Relaxed surfaces of ScHf6N8 (Fm-3m)

Miller indices refer to the conventional cell with roughly a = 9.0 Å. A slab's termination, or an adsorbate's site, needn't be the most stable one. Unless it was free, the lattice is the bulk crystal's, which may come from another functional.

A (100) slab with C added as an adsorbate (CHf12N16Sc2), relaxed in RPBE with the first 15 atoms held:
31
Lattice="6.4102 0 0 0 6.4102 0 0 0 21.8648" pbc="T T F"
N 0 0 6.132
N 3.205 0 6.281
N 0 3.205 6.281
N 3.205 3.205 6.279
Hf 1.577 1.577 6.47
Hf 4.833 1.577 6.47
Hf 1.577 4.833 6.47
Hf 4.833 4.833 6.47
Hf 3.205 0 8.582
N 1.649 1.649 8.582
N 4.761 1.649 8.582
Hf 0 3.205 8.582
Sc 3.205 3.205 8.582
N 1.649 4.761 8.582
N 4.761 4.761 8.582
Hf 1.603 1.604 10.802
N 3.203 3.203 10.752
Hf 4.79 4.79 10.811
N 3.195 0.013 10.935
Hf 4.82 1.587 10.882
N 0.013 3.196 10.935
Hf 1.587 4.82 10.884
N 6.396 6.396 10.975
N 4.71 4.711 12.964
Hf 3.2 0.129 13.134
N 1.534 1.535 13.112
N 4.875 1.478 13.062
Hf 0.126 3.2 13.134
N 1.477 4.875 13.061
Sc 0.061 0.06 13.194
C 4.818 4.818 14.221
